Relaxed surfaces of CuTi2 (I4/mmm)

Miller indices refer to the conventional cell with roughly a = 2.9 Å, c = 10.6 Å. A slab's termination, or an adsorbate's site, needn't be the most stable one. Unless it was free, the lattice is the bulk crystal's, which may come from another functional.

A (103) slab (4 Cu and 8 Ti atoms), relaxed in RPBE:
12
Lattice="2.9651 0 0 -1.4825 7.024 0 0 0 21.643" pbc="T T F"
Ti 0 1.03 7.427
Ti 0 5.673 7.427
Cu 1.483 3.344 7.484
Cu 1.483 1.361 9.623
Ti 0 3.703 9.649
Ti 1.483 6.124 9.739
Ti 0 1.806 11.904
Ti 1.483 4.226 11.994
Cu 0 6.568 12.02
Ti 1.483 2.257 14.216
Cu 0 4.585 14.159
Ti 1.483 6.899 14.216

A (103) slab with H added as an adsorbate (12 Cu, 1 H and 24 Ti atoms), relaxed in RPBE with the first 18 atoms held:
37
Lattice="-4.4476 7.024 0 -4.4476 -7.024 0 0 0 21.643" pbc="T T F"
Ti -4.448 -5.994 6.177
Cu -5.93 -3.68 6.234
Cu -2.965 -3.68 6.234
Ti -7.413 -1.351 6.177
Ti -4.448 -1.351 6.177
Ti -1.483 -1.351 6.177
Ti -5.93 1.03 6.177
Ti -2.965 1.03 6.177
Cu -4.448 3.344 6.234
Ti -4.448 -3.321 8.399
Cu -7.413 1.361 8.373
Cu -4.448 1.361 8.373
Cu -1.483 1.361 8.373
Ti -5.93 3.703 8.399
Ti -2.965 3.703 8.399
Ti -5.93 -0.9 8.489
Ti -2.965 -0.9 8.489
Ti -4.448 6.124 8.489
Ti -4.444 -5.221 10.654
Ti -5.926 -2.799 10.745
Cu -7.413 -0.474 10.731
Ti -5.934 1.803 10.654
Ti -2.965 1.806 10.653
Ti -4.451 4.225 10.745
Ti -2.965 -2.815 10.752
Cu -4.424 -0.471 10.763
Cu -1.506 -0.471 10.763
Cu -4.437 -2.424 12.905
Ti -5.931 -0.107 12.919
Cu -5.94 4.6 12.905
Cu -2.965 4.618 12.897
Ti -4.447 6.917 12.919
Ti -2.965 -0.076 13.01
Ti -7.413 2.275 12.983
Ti -4.444 2.272 12.98
Ti -1.486 2.272 12.98
H -2.965 1.523 14.099

A (103) slab with H added as an adsorbate (12 Cu, 1 H and 24 Ti atoms), relaxed in RPBE with the first 18 atoms held:
37
Lattice="-4.4476 7.024 0 -4.4476 -7.024 0 0 0 21.643" pbc="T T F"
Ti -4.448 -5.994 6.177
Cu -5.93 -3.68 6.234
Cu -2.965 -3.68 6.234
Ti -7.413 -1.351 6.177
Ti -4.448 -1.351 6.177
Ti -1.483 -1.351 6.177
Ti -5.93 1.03 6.177
Ti -2.965 1.03 6.177
Cu -4.448 3.344 6.234
Ti -4.448 -3.321 8.399
Cu -7.413 1.361 8.373
Cu -4.448 1.361 8.373
Cu -1.483 1.361 8.373
Ti -5.93 3.703 8.399
Ti -2.965 3.703 8.399
Ti -5.93 -0.9 8.489
Ti -2.965 -0.9 8.489
Ti -4.448 6.124 8.489
Ti -5.93 1.798 10.648
Ti -4.457 -5.215 10.666
Ti -5.93 -2.79 10.744
Ti -2.967 -2.804 10.748
Cu -1.483 -0.486 10.736
Ti -2.956 1.809 10.666
Ti -4.446 4.22 10.748
Cu -7.407 -0.456 10.765
Cu -4.453 -0.456 10.765
Cu -4.463 -2.443 12.899
Cu -5.93 4.549 12.907
Cu -2.95 4.581 12.899
Ti -5.93 -0.14 12.974
Ti -2.948 -0.138 12.958
Ti -7.405 2.235 12.962
Ti -4.455 2.235 12.962
Ti -1.483 2.245 13.004
Ti -4.465 6.886 12.958
H -1.483 0.589 14.08
